Relaxed point defects in HfSnO4 (P2/c)

Each is one defect in a periodic cell, named by the atoms that it adds and removes. Nearby atoms may have rearranged, and its site needn't be the most stable one. Unless it was free, the lattice is the bulk crystal's, which may come from another functional.

Hf in place of one O atom (Hf17O63Sn16, charge +6), loosely relaxed in r2SCAN:
96
Lattice="9.6582 -5.7394 0.1359 -9.6582 -5.7394 -0.1359 -0.0562 -5.7394 -10.4689" pbc="T T T"
O -5.929 -12.149 -10.18
O -1.486 -9.122 -10.229
O -1.269 -6.433 -10.204
O -1.282 -14.932 -10.062
O -6.282 -9.36 -10.062
O 3.461 -9.23 -10.063
O 3.696 -12.104 -9.978
O -0.994 -12.043 -9.976
Hf -0.198 -16.524 -9.466
Hf -0.099 -10.178 -9.411
Hf -4.803 -10.58 -9.328
Sn -2.642 -7.648 -9.256
Sn -2.351 -13.354 -9.187
Sn 2.395 -7.64 -9.165
Sn 2.538 -13.443 -9.114
Hf 4.744 -10.452 -9.093
O -3.669 -12.098 -8.331
O -3.616 -9.227 -8.329
O 1.044 -6.288 -8.314
O 5.817 -12.08 -8.169
O 1.268 -9.23 -8.218
O 6.118 -9.207 -8.198
O 0.889 -13.258 -8.004
O -5.956 -11.135 -7.715
O -1.086 -10.669 -7.606
O -1.398 -7.881 -7.577
O 3.563 -8.063 -7.491
O -0.951 -4.879 -7.458
O 3.565 -10.961 -7.415
O -6.25 -8.273 -7.39
O -1.424 -13.66 -7.285
Hf 0.201 -14.745 -6.65
Sn -2.49 -9.468 -6.619
Hf -4.964 -6.778 -6.59
Hf -0.037 -6.792 -6.598
Hf 4.897 -6.839 -6.562
Hf -0.095 -11.959 -6.483
Sn 6.999 -9.642 -6.455
Sn 2.435 -9.498 -6.515
Sn -6.568 -10.058 -6.257
O -3.866 -10.771 -5.814
O 1.151 -4.862 -5.783
O -3.553 -7.94 -5.685
O 1.359 -7.85 -5.661
O 5.807 -10.928 -5.594
O 1.056 -10.662 -5.58
O 6.115 -8.026 -5.512
O 1.094 -13.52 -5.438
O -1.19 -3.519 -5.058
O -1.209 -11.94 -4.861
O -1.328 -9.144 -4.93
O -6.029 -6.3 -4.908
O -1.052 -6.28 -4.893
O 3.636 -6.145 -4.928
O 3.544 -9.114 -4.82
O -6.035 -9.09 -4.668
Sn -7.298 -7.555 -3.974
Sn -2.395 -7.571 -3.981
Hf -4.657 -10.466 -3.893
Sn 2.451 -7.576 -3.902
Sn 7.257 -7.627 -3.883
Hf 4.752 -10.486 -3.848
Hf -0.073 -10.306 -3.784
Hf -0.042 -4.798 -3.747
O 1.022 -11.995 -3.058
O 6.192 -9.258 -3.08
O -3.742 -6.33 -3.139
O -3.485 -9.139 -3.016
O 1.338 -9.14 -2.986
O 5.932 -6.368 -2.997
O 1.114 -6.305 -3.022
O 1.258 -3.425 -2.968
O -1.312 -2.335 -2.372
O -1.222 -8.031 -2.293
O -5.908 -5.122 -2.264
O -1.134 -10.884 -2.157
O 3.537 -7.971 -2.182
O -6.243 -7.92 -2.248
O 3.758 -5.108 -2.183
O -1.113 -5.168 -2.148
Sn -2.514 -3.844 -1.452
Hf 0.011 -1.133 -1.457
Hf -4.788 -6.792 -1.416
Sn 2.44 -9.585 -1.29
Sn -2.407 -9.536 -1.305
Hf 4.819 -6.684 -1.265
Sn 2.438 -3.84 -1.305
Hf 0.065 -6.811 -1.237
O 1.114 -10.952 -0.494
O -3.706 -5.17 -0.541
O -3.416 -7.95 -0.427
O 6.035 -8.039 -0.381
O 1.155 -5.159 -0.41
O 1.38 -8.047 -0.311
O 5.916 -5.103 -0.322
O 1.174 -2.38 -0.289

Hf in place of one O atom (Hf17O63Sn16, charge +3, atomic moments summing to 0.7 μB), loosely relaxed in r2SCAN:
96
Lattice="9.6582 -5.7394 0.1359 -9.6582 -5.7394 -0.1359 -0.0562 -5.7394 -10.4689" pbc="T T T"
O -6.251 -9.215 -10.155
O -1.199 -6.512 -10.154
O -5.969 -12.118 -10.097
O -1.455 -9.273 -10.129
O 3.513 -9.224 -10.051
O -1.25 -14.996 -9.957
O -1.052 -12.199 -9.984
O 3.852 -11.964 -10.033
Hf 0.243 -13.716 -9.186
Sn -2.672 -13.27 -9.182
Hf -4.99 -10.398 -9.247
Hf 4.931 -10.414 -9.19
Hf -0.14 -10.346 -9.171
Sn -2.548 -7.697 -9.203
Sn 2.419 -7.715 -9.119
Hf -0.076 -5.204 -9.144
Sn 2.631 -12.597 -8.62
O -3.822 -11.992 -8.275
O -3.596 -9.222 -8.271
O 1.097 -15.194 -8.198
O 5.902 -12.054 -8.195
O 1.336 -9.367 -8.246
O 1.032 -6.564 -8.184
O 6.14 -9.176 -8.139
O -1.258 -13.661 -7.6
O 3.594 -10.991 -7.501
O -6.029 -10.887 -7.519
O -1.331 -8.064 -7.53
O -1.111 -10.889 -7.443
O 3.511 -8.051 -7.396
O -6.054 -8.044 -7.408
O -1.2 -5.232 -7.419
Sn -7.298 -9.588 -6.661
Sn -2.457 -9.59 -6.57
Hf -4.731 -6.735 -6.554
Sn 2.402 -9.584 -6.49
Sn 7.236 -9.577 -6.454
Hf -0.093 -6.823 -6.428
Hf 4.753 -6.695 -6.445
Hf -0.165 -12.412 -6.313
O 1.286 -13.705 -5.683
O 1.045 -10.886 -5.671
O -3.788 -10.836 -5.703
O 1.017 -5.136 -5.675
O 5.881 -10.815 -5.589
O -3.503 -7.999 -5.645
O 1.298 -8.029 -5.582
O 6.172 -7.938 -5.624
O -6.224 -9.261 -4.904
O -1.282 -9.154 -4.885
O -5.935 -6.35 -4.924
O 3.513 -9.232 -4.805
O 8.381 -9.083 -4.817
O -1.158 -6.303 -4.771
O -1.226 -11.986 -4.741
O 3.716 -6.339 -4.733
Sn -7.241 -7.647 -4.064
Hf -4.846 -10.443 -3.972
Hf -0.021 -4.646 -4.001
Hf 0.013 -10.385 -3.884
Sn -2.441 -7.637 -3.918
Sn 2.435 -7.644 -3.884
Hf 4.771 -10.512 -3.839
Sn 7.147 -7.63 -3.83
O 1.073 -12.092 -3.116
O -3.765 -6.348 -3.082
O 1.115 -6.28 -3.111
O -3.479 -9.232 -3.044
O 1.354 -9.217 -2.993
O 6.094 -9.22 -2.983
O 5.887 -6.324 -2.971
O 1.253 -3.43 -2.978
O -6.165 -7.976 -2.321
O -5.949 -5.119 -2.253
O -1.134 -5.053 -2.263
O -1.379 -2.247 -2.274
O -1.027 -10.835 -2.189
O -1.303 -7.957 -2.22
O 3.485 -7.968 -2.147
O 3.725 -5.1 -2.126
Hf 0.011 -6.569 -1.502
Hf -4.877 -6.706 -1.373
Sn -2.507 -3.825 -1.387
Hf 0.03 -1.059 -1.42
Sn -2.325 -9.549 -1.335
Hf 4.821 -6.73 -1.279
Sn 2.41 -3.819 -1.282
Sn 2.397 -9.547 -1.207
O 1.105 -7.99 -0.545
O 1.08 -10.929 -0.406
O -3.499 -8.019 -0.446
O -3.732 -5.153 -0.447
O 1.074 -5.11 -0.36
O 6.049 -5.107 -0.361
O 6.082 -8.019 -0.324
O 1.296 -2.285 -0.345

Hf in place of one O atom (Hf17O63Sn16, charge +1, atomic moments summing to 0.8 μB), loosely relaxed in r2SCAN:
96
Lattice="9.6582 -5.7394 0.1359 -9.6582 -5.7394 -0.1359 -0.0562 -5.7394 -10.4689" pbc="T T T"
O -6.213 -9.234 -10.185
O -5.982 -12.114 -10.103
O -1.444 -9.307 -10.109
O -1.181 -6.486 -10.123
O -1.334 -14.969 -9.973
O -1.131 -12.206 -10.039
O 3.858 -11.978 -10.04
O 3.493 -9.235 -10.04
Sn -2.68 -13.325 -9.214
Hf -4.971 -10.407 -9.244
Hf 4.923 -10.431 -9.205
Sn -2.509 -7.708 -9.198
Hf -0.079 -5.044 -9.155
Hf 0.25 -13.626 -9.1
Hf -0.101 -10.444 -9.145
Sn 2.393 -7.701 -9.13
Sn 2.602 -12.641 -8.627
O -3.82 -12.027 -8.299
O 1.33 -9.354 -8.253
O -3.59 -9.225 -8.276
O 1.148 -15.229 -8.166
O 5.908 -12.062 -8.201
O 1.009 -6.529 -8.23
O 6.098 -9.19 -8.126
O -1.31 -13.658 -7.569
O 3.607 -10.988 -7.506
O -6.006 -10.881 -7.51
O -1.362 -8.013 -7.483
O -1.128 -10.834 -7.411
O -6.016 -8.04 -7.371
O 3.501 -8.023 -7.409
O -1.2 -5.194 -7.42
Sn -7.285 -9.57 -6.652
Sn -2.463 -9.573 -6.557
Hf -4.726 -6.716 -6.554
Sn 2.418 -9.562 -6.514
Sn 7.236 -9.545 -6.451
Hf -0.076 -6.777 -6.473
Hf 4.767 -6.695 -6.454
Hf -0.054 -12.368 -6.409
O 1.1 -10.86 -5.66
O -3.795 -10.839 -5.703
O 1.037 -5.138 -5.661
O 1.289 -13.719 -5.623
O 5.887 -10.8 -5.581
O -3.51 -7.99 -5.636
O 1.295 -8.013 -5.616
O 6.152 -7.944 -5.599
O -6.206 -9.269 -4.888
O -5.928 -6.346 -4.909
O -1.193 -12.036 -4.78
O -1.305 -9.189 -4.85
O 3.518 -9.228 -4.818
O 8.342 -9.153 -4.77
O -1.144 -6.325 -4.787
O 3.713 -6.353 -4.736
Sn -7.24 -7.653 -4.051
Hf -4.847 -10.46 -3.968
Hf -0.015 -4.667 -3.987
Hf -0.005 -10.438 -3.899
Sn 2.415 -7.658 -3.903
Sn -2.435 -7.636 -3.922
Hf 4.779 -10.491 -3.833
Sn 7.184 -7.631 -3.83
O 1.078 -12.101 -3.084
O -3.496 -9.232 -3.056
O -3.767 -6.342 -3.089
O 1.105 -6.31 -3.111
O 1.341 -9.237 -3.019
O 6.094 -9.207 -2.954
O 5.899 -6.332 -2.968
O 1.273 -3.459 -2.983
O -6.162 -7.977 -2.314
O -5.963 -5.106 -2.263
O -1.141 -5.074 -2.271
O -1.357 -2.25 -2.257
O -1.05 -10.843 -2.195
O -1.321 -7.956 -2.228
O 3.476 -7.969 -2.165
O 3.729 -5.112 -2.122
Hf 0.012 -6.603 -1.473
Hf -4.884 -6.692 -1.376
Sn -2.478 -3.83 -1.368
Hf 0.022 -1.042 -1.377
Sn -2.342 -9.54 -1.346
Hf 4.831 -6.754 -1.28
Sn 2.411 -3.823 -1.284
Sn 2.376 -9.525 -1.206
O -3.557 -8.03 -0.469
O 1.092 -8.012 -0.543
O -3.743 -5.151 -0.46
O 1.075 -10.914 -0.422
O 1.068 -5.1 -0.411
O 6.041 -5.114 -0.381
O 1.313 -2.268 -0.37
O 6.107 -8.008 -0.319

Hf in place of one O atom (Hf17O63Sn16, charge +5, atomic moments summing to 0.7 μB), loosely relaxed in r2SCAN:
96
Lattice="9.6582 -5.7394 0.1359 -9.6582 -5.7394 -0.1359 -0.0562 -5.7394 -10.4689" pbc="T T T"
O -1.477 -9.227 -10.157
O -1.194 -6.518 -10.167
O -5.96 -12.106 -10.086
O 3.772 -11.934 -10.097
O 3.535 -9.202 -10.073
O -1.248 -15.096 -10.009
O 3.428 -14.91 -9.993
O -1.011 -12.202 -9.923
Hf 0.012 -13.868 -9.234
Sn -2.757 -13.221 -9.179
Hf -4.947 -10.461 -9.2
Hf -0.129 -10.23 -9.218
Sn -2.572 -7.679 -9.218
Sn 2.781 -13.215 -9.057
Hf 4.844 -10.43 -9.106
Sn 2.446 -7.731 -9.106
Hf -0.029 -5.32 -9.132
O 1.161 -15.134 -8.262
O -3.582 -9.239 -8.286
O 5.85 -12.087 -8.209
O -3.829 -11.952 -8.216
O 1.355 -9.356 -8.229
O 6.175 -9.184 -8.174
O 1.079 -6.582 -8.127
O -1.245 -13.615 -7.609
O -1.315 -8.064 -7.566
O -6.046 -10.896 -7.505
O -1.019 -10.899 -7.478
O -6.095 -8.092 -7.472
O 3.634 -10.958 -7.45
O 3.548 -8.066 -7.394
O -1.159 -5.208 -7.433
Sn -7.323 -9.613 -6.623
Sn -2.443 -9.572 -6.583
Hf -4.805 -6.716 -6.565
Sn 2.424 -9.608 -6.473
Sn 7.229 -9.602 -6.456
Hf -0.093 -6.863 -6.383
Hf 4.724 -6.708 -6.396
Hf -0.191 -12.383 -6.228
O 1.273 -13.693 -5.699
O -3.772 -10.827 -5.716
O -3.518 -7.982 -5.665
O 0.998 -5.143 -5.659
O 1.033 -10.878 -5.634
O 5.881 -10.836 -5.592
O 1.313 -8.038 -5.554
O 6.176 -7.949 -5.64
O -6.227 -9.217 -4.921
O -1.269 -9.12 -4.91
O -5.959 -6.332 -4.913
O 3.514 -9.211 -4.768
O 8.384 -9.067 -4.835
O -1.163 -6.285 -4.758
O -1.237 -11.962 -4.698
O 3.707 -6.307 -4.712
Sn -7.266 -7.623 -4.061
Hf -4.847 -10.397 -4.005
Hf -0.036 -4.631 -3.985
Hf 0.004 -10.338 -3.856
Sn -2.449 -7.621 -3.924
Sn 2.443 -7.624 -3.859
Hf 4.78 -10.513 -3.849
Sn 7.137 -7.639 -3.84
O 1.074 -12.048 -3.104
O -3.493 -9.202 -3.051
O -3.761 -6.335 -3.071
O 1.122 -6.257 -3.091
O 6.089 -9.215 -2.985
O 5.909 -6.289 -3.01
O 1.234 -3.398 -2.969
O 1.316 -9.151 -2.928
O -6.186 -7.956 -2.322
O -1.387 -2.261 -2.288
O -1.034 -10.843 -2.176
O -1.28 -7.974 -2.201
O -5.925 -5.106 -2.234
O -1.127 -5.067 -2.227
O 3.733 -5.069 -2.157
O 3.486 -7.955 -2.106
Hf 0.02 -6.56 -1.503
Sn -2.374 -9.575 -1.359
Hf -4.879 -6.721 -1.385
Sn -2.533 -3.826 -1.39
Hf 0.021 -1.083 -1.444
Hf 4.866 -6.664 -1.332
Sn 2.412 -3.813 -1.285
Sn 2.411 -9.577 -1.242
O -3.466 -7.987 -0.465
O 1.114 -10.912 -0.388
O 1.249 -7.913 -0.374
O -3.726 -5.162 -0.415
O 1.066 -5.1 -0.35
O 6.051 -8.004 -0.336
O 6.004 -5.098 -0.331
O 1.272 -2.294 -0.311

Sn in place of one O atom (Hf16O63Sn17, charge +2), loosely relaxed in r2SCAN:
96
Lattice="9.6582 -5.7394 0.1359 -9.6582 -5.7394 -0.1359 -0.0562 -5.7394 -10.4689" pbc="T T T"
O -6.142 -9.486 -10.295
O -1.437 -9.075 -10.264
O -1.334 -14.933 -10.072
O -5.925 -12.181 -10.129
O -1.212 -6.347 -10.089
O 3.724 -11.883 -10.041
O 3.389 -9.272 -9.96
O -1.095 -11.983 -9.911
Sn -2.57 -7.605 -9.256
Hf -0.103 -16.312 -9.18
Sn -2.401 -13.369 -9.159
Hf -4.809 -10.621 -9.212
Hf 4.942 -10.373 -9.191
Sn 2.436 -13.952 -9.125
Sn 2.364 -7.621 -9.117
Hf -0.4 -10.136 -8.99
Sn 1.965 -11.493 -8.802
O -3.515 -9.279 -8.359
O -3.743 -12.132 -8.286
O -8.393 -9.509 -8.255
O 0.996 -6.416 -8.255
O 5.823 -12.06 -8.221
O 1.237 -9.152 -8.178
O 6.168 -9.206 -8.119
O -1.286 -8.155 -7.638
O -1.254 -13.742 -7.471
O -5.96 -10.937 -7.519
O 3.543 -10.87 -7.489
O -6.035 -8.21 -7.415
O 3.482 -7.997 -7.39
O -1.19 -5.201 -7.438
O -1.208 -10.889 -7.347
Hf -4.885 -6.762 -6.626
Sn -7.249 -9.679 -6.533
Sn -2.525 -9.547 -6.545
Hf -0.07 -6.754 -6.546
Hf -0.098 -12.459 -6.428
Sn 7.242 -9.588 -6.41
Sn 2.37 -9.466 -6.421
Hf 4.783 -6.743 -6.434
O 1.309 -13.709 -5.662
O -3.805 -10.841 -5.696
O 1.057 -10.847 -5.669
O -3.515 -7.932 -5.709
O 5.829 -10.841 -5.639
O 6.152 -7.974 -5.567
O 1.267 -7.944 -5.565
O 1.034 -5.18 -5.597
O -1.353 -9.205 -4.864
O -5.983 -6.356 -4.938
O -1.145 -12.097 -4.809
O -6.202 -9.248 -4.828
O 3.511 -9.176 -4.767
O -1.144 -6.349 -4.82
O -1.334 -3.483 -4.838
O 3.692 -6.326 -4.74
Sn -7.289 -7.636 -4.028
Hf -4.841 -10.467 -3.948
Hf -0.039 -10.463 -3.925
Hf 4.784 -10.519 -3.893
Sn -2.422 -7.63 -3.938
Hf -0.053 -4.766 -3.881
Sn 2.381 -7.582 -3.845
Sn 7.169 -7.647 -3.823
O -3.518 -9.192 -3.05
O 1.313 -9.246 -3.096
O -3.754 -6.352 -3.12
O 1.049 -12.087 -3.043
O 6.08 -9.241 -2.984
O 5.874 -6.343 -2.963
O 1.242 -3.457 -2.981
O 1.066 -6.326 -2.935
O -6.177 -7.98 -2.298
O -5.941 -5.183 -2.314
O -1.4 -2.226 -2.27
O -1.089 -10.84 -2.214
O -1.323 -7.931 -2.198
O -1.111 -5.108 -2.153
O 3.476 -7.994 -2.148
O 3.687 -5.087 -2.136
Sn 2.358 -9.665 -1.389
Hf -4.816 -6.764 -1.396
Sn -2.514 -3.825 -1.413
Sn -2.362 -9.531 -1.346
Hf 4.763 -6.69 -1.254
Sn 2.375 -3.791 -1.282
Hf -0.046 -1.027 -1.33
Hf -0.008 -6.711 -1.214
O 1.246 -8.134 -0.507
O -3.699 -5.185 -0.491
O 1.071 -10.923 -0.414
O -3.528 -8.035 -0.379
O 6.001 -5.105 -0.382
O 1.287 -2.245 -0.361
O 6.023 -7.994 -0.337
O 1.116 -5.073 -0.241

Sn in place of one O atom (Hf16O63Sn17, charge +4), loosely relaxed in r2SCAN:
96
Lattice="9.6582 -5.7394 0.1359 -9.6582 -5.7394 -0.1359 -0.0562 -5.7394 -10.4689" pbc="T T T"
O -6.148 -9.353 -10.275
O -5.952 -12.13 -10.153
O -1.394 -15.006 -10.111
O -1.419 -9.234 -10.111
O -1.163 -6.38 -10.088
O -1.072 -12.121 -9.952
O 3.665 -12.128 -9.966
O 3.428 -9.245 -10.03
Sn 2.447 -13.608 -9.346
Sn -2.503 -13.423 -9.263
Hf -4.811 -10.562 -9.269
Hf -0.075 -16.265 -9.2
Hf 4.77 -10.478 -9.152
Hf -0.172 -10.391 -9.17
Sn -2.491 -7.644 -9.217
Sn 2.346 -7.638 -9.175
O 1.322 -14.996 -8.277
O -3.736 -12.101 -8.338
O -3.565 -9.225 -8.279
O 1.021 -6.386 -8.261
O 5.866 -12.084 -8.201
O 1.292 -9.314 -8.196
O 6.027 -9.244 -8.181
O -1.372 -13.879 -7.618
O -5.924 -10.822 -7.549
O -1.319 -8.067 -7.525
O -6.207 -7.892 -7.509
O -1.177 -5.164 -7.474
O -1.088 -11.032 -7.366
O 3.478 -7.884 -7.444
O 3.613 -10.815 -7.306
Sn 2 -12.034 -7.156
Sn -7.281 -9.646 -6.667
Sn -2.408 -9.604 -6.57
Hf -4.653 -6.791 -6.572
Hf -0.094 -6.707 -6.554
Sn 7.16 -9.617 -6.499
Hf 4.818 -6.664 -6.467
Sn 2.4 -9.263 -6.432
Hf -0.571 -12.744 -6.265
O 1.282 -13.549 -5.744
O -3.77 -10.828 -5.706
O 1.167 -10.82 -5.681
O 0.995 -5.055 -5.659
O 5.889 -10.876 -5.594
O -3.474 -8.029 -5.648
O 6.194 -7.931 -5.617
O 1.276 -7.842 -5.54
O -6.224 -9.2 -4.966
O -6.007 -6.372 -5.026
O -1.265 -9.189 -4.888
O 8.438 -8.983 -4.888
O 3.536 -9.127 -4.755
O -1.174 -6.278 -4.83
O 3.703 -6.297 -4.773
O -1.308 -11.987 -4.66
Hf -4.878 -10.438 -3.981
Sn -7.257 -7.645 -4.005
Hf 4.755 -10.529 -3.882
Hf -0.005 -10.441 -3.901
Sn -2.387 -7.644 -3.924
Hf -0.065 -4.714 -3.924
Sn 7.094 -7.662 -3.765
Sn 2.411 -7.536 -3.816
O -3.794 -6.39 -3.158
O 1.06 -12.093 -3.081
O -3.497 -9.242 -3.081
O 6.114 -9.294 -2.993
O 1.314 -9.196 -3.05
O 1.057 -6.273 -2.999
O 5.833 -6.337 -2.959
O 1.258 -3.455 -3.021
O -6.153 -8.048 -2.329
O -5.972 -5.207 -2.344
O -1.38 -2.271 -2.255
O -1.064 -10.843 -2.208
O -1.309 -7.981 -2.214
O -1.123 -5.116 -2.195
O 3.493 -8.009 -2.135
O 3.674 -5.138 -2.145
Sn 2.382 -9.671 -1.372
Sn -2.416 -9.6 -1.362
Hf -4.84 -6.781 -1.413
Sn -2.469 -3.847 -1.372
Hf -0.024 -6.701 -1.289
Sn 2.36 -3.857 -1.277
Hf -0.032 -1.018 -1.343
Hf 4.802 -6.726 -1.249
O 1.288 -8.06 -0.461
O -3.526 -8.026 -0.487
O -3.711 -5.185 -0.526
O 1.09 -10.914 -0.429
O 1.27 -2.283 -0.39
O 6.109 -8.011 -0.328
O 1.069 -5.132 -0.305
O 5.895 -5.128 -0.35

Sn in place of one O atom (Hf16O63Sn17, charge +6), loosely relaxed in r2SCAN:
96
Lattice="9.6582 -5.7394 0.1359 -9.6582 -5.7394 -0.1359 -0.0562 -5.7394 -10.4689" pbc="T T T"
O -1.257 -6.645 -10.237
O -5.944 -12.122 -10.094
O 3.764 -11.927 -10.147
O -1.464 -9.339 -10.104
O -1.28 -15.145 -9.997
O -1.18 -12.259 -10.013
O -6.383 -9.248 -9.99
O 3.504 -9.23 -10.035
Hf -0.235 -5.374 -9.288
Sn -0.09 -13.746 -9.247
Sn -2.864 -13.25 -9.214
Hf -4.945 -10.493 -9.202
Hf -0.073 -10.335 -9.156
Sn -2.589 -7.793 -9.185
Sn 2.832 -13.168 -9.053
Hf 4.857 -10.445 -9.133
Sn 2.419 -7.701 -9.114
O 1.092 -12.425 -8.279
O 5.84 -12.14 -8.237
O -3.855 -11.971 -8.191
O -3.618 -9.282 -8.228
O 1.322 -9.299 -8.21
O 6.142 -9.201 -8.165
O 1.063 -6.46 -8.214
O -1.243 -13.715 -7.595
O 3.649 -10.978 -7.479
O -6.056 -10.913 -7.492
O -1.33 -8.046 -7.535
O -1.096 -5.14 -7.467
O -1.058 -10.913 -7.444
O -6.172 -8.097 -7.448
O 3.537 -8.045 -7.405
Sn -2.428 -9.609 -6.55
Hf -4.785 -6.717 -6.562
Sn 2.455 -9.601 -6.496
Sn 7.239 -9.608 -6.466
Hf -0.038 -6.839 -6.454
Sn -7.135 -9.657 -6.417
Hf 4.74 -6.752 -6.36
Hf -0.022 -12.386 -6.312
O -8.347 -8.063 -5.762
O -3.775 -10.86 -5.701
O -3.496 -7.985 -5.675
O 1.046 -5.122 -5.688
O 1.103 -10.875 -5.619
O 5.892 -10.85 -5.608
O 1.327 -8.029 -5.574
O 6.192 -7.973 -5.632
O -1.28 -9.173 -4.875
O -5.938 -6.331 -4.908
O -6.098 -9.175 -4.802
O 3.544 -9.194 -4.779
O 8.36 -9.153 -4.812
O -1.104 -6.307 -4.801
O -1.129 -12.042 -4.744
O 3.691 -6.296 -4.702
Sn -7.217 -7.609 -4.006
Hf -0.01 -4.636 -3.995
Hf -4.768 -10.452 -3.949
Hf 4.808 -10.502 -3.852
Hf 0.007 -10.377 -3.866
Sn 7.206 -7.664 -3.861
Sn -2.414 -7.613 -3.947
Sn 2.444 -7.65 -3.856
O 1.127 -12.041 -3.085
O -3.463 -9.198 -3.062
O -3.734 -6.334 -3.08
O 1.143 -6.262 -3.099
O 6.097 -9.207 -2.96
O 5.966 -6.333 -3
O 1.298 -9.151 -2.905
O 1.251 -3.397 -2.942
O -6.173 -7.977 -2.277
O -1.111 -5.106 -2.253
O -1.363 -2.324 -2.286
O -1.022 -10.896 -2.181
O -1.268 -7.997 -2.203
O -5.916 -5.104 -2.236
O 3.462 -7.97 -2.059
O 3.77 -5.106 -2.135
Hf 0.029 -6.575 -1.533
Hf 0.056 -1.167 -1.501
Sn -2.362 -9.6 -1.391
Hf -4.865 -6.728 -1.404
Sn -2.503 -3.872 -1.377
Hf 4.913 -6.721 -1.34
Sn 2.43 -3.856 -1.265
Sn 2.402 -9.606 -1.231
O -3.525 -8.065 -0.493
O 1.086 -10.907 -0.364
O -3.719 -5.196 -0.401
O 1.056 -5.149 -0.363
O 6.013 -8.101 -0.29
O 6.037 -5.142 -0.343
O 1.286 -2.305 -0.326
O 1.307 -7.925 -0.24

Sn in place of one O atom (Hf16O63Sn17, charge -2), loosely relaxed in r2SCAN:
96
Lattice="9.6582 -5.7394 0.1359 -9.6582 -5.7394 -0.1359 -0.0562 -5.7394 -10.4689" pbc="T T T"
O -1.327 -6.576 -10.263
O -6.143 -9.294 -10.234
O -1.504 -15.086 -10.094
O -6.016 -12.098 -10.138
O 3.771 -12.018 -10.073
O -1.42 -9.289 -10.09
O -1.066 -12.177 -9.977
O 3.45 -9.239 -9.992
Sn -2.476 -13.408 -9.194
Hf 9.34 -10.869 -9.192
Hf -4.905 -10.512 -9.212
Sn -2.549 -7.766 -9.189
Sn 2.591 -13.245 -9.113
Hf -0.032 -10.479 -9.097
Hf 4.833 -10.468 -9.12
Sn 2.353 -7.628 -9.117
O -3.835 -12.146 -8.397
O -3.554 -9.31 -8.289
O 0.967 -6.378 -8.278
O 5.912 -12.081 -8.233
O 1.216 -9.087 -8.221
Sn 0.639 -14.518 -8.073
O 6.074 -9.23 -8.143
O 1.165 -11.653 -8.041
O -5.873 -10.941 -7.486
O -5.858 -8.024 -7.497
O -1.407 -7.96 -7.462
O -1.176 -10.796 -7.416
O 3.744 -10.836 -7.39
O 3.465 -7.992 -7.401
O -1.238 -5.178 -7.442
O -1.705 -13.484 -7.29
Sn -7.163 -9.584 -6.555
Sn 2.343 -9.595 -6.557
Hf -4.807 -6.669 -6.582
Hf 0.002 -12.376 -6.482
Sn -2.464 -9.552 -6.539
Hf 4.824 -6.774 -6.494
Hf -0.051 -6.718 -6.481
Sn 7.195 -9.535 -6.422
O -3.752 -10.89 -5.707
O -3.539 -7.981 -5.651
O 1.072 -10.784 -5.551
O 1.277 -7.985 -5.622
O 5.937 -10.828 -5.524
O 1.034 -5.227 -5.528
O 1.298 -13.556 -5.375
O 6.003 -8.066 -5.424
O -5.885 -6.337 -4.859
O -1.323 -3.489 -4.863
O -6.149 -9.243 -4.817
O -1.347 -9.196 -4.826
O 3.462 -9.246 -4.824
O 3.716 -6.372 -4.765
O -1.158 -6.345 -4.785
O -1.148 -12.063 -4.746
Hf -4.84 -10.53 -3.999
Sn -7.208 -7.597 -3.951
Hf -0.05 -10.46 -3.894
Hf 4.785 -10.431 -3.857
Sn 2.383 -7.658 -3.905
Sn -2.451 -7.624 -3.931
Hf -0.004 -4.729 -3.896
Sn 7.231 -7.668 -3.834
O -3.546 -9.233 -3.084
O -3.763 -6.339 -3.076
O 1.116 -12.035 -2.982
O 1.317 -9.252 -3.03
O 1.085 -6.351 -3.024
O 5.942 -6.358 -2.961
O 6.129 -9.241 -2.901
O 1.283 -3.463 -2.91
O -5.952 -5.132 -2.278
O -1.327 -2.328 -2.277
O -1.118 -10.898 -2.188
O -6.142 -7.996 -2.248
O -1.337 -8.001 -2.223
O 3.555 -8.026 -2.237
O -1.126 -5.153 -2.201
O 3.722 -5.144 -2.149
Sn -2.447 -9.584 -1.381
Hf -4.828 -6.706 -1.364
Hf 0.015 -1.104 -1.419
Sn 2.366 -9.602 -1.264
Hf 4.847 -6.775 -1.302
Hf 0.017 -6.736 -1.298
Sn -2.433 -3.877 -1.341
Sn 2.421 -3.864 -1.244
O 1.348 -7.981 -0.622
O -3.542 -7.998 -0.454
O -3.719 -5.171 -0.46
O 1.029 -10.941 -0.432
O 1.095 -5.13 -0.384
O 5.912 -5.129 -0.395
O 1.308 -2.265 -0.371
O 6.08 -8.056 -0.327
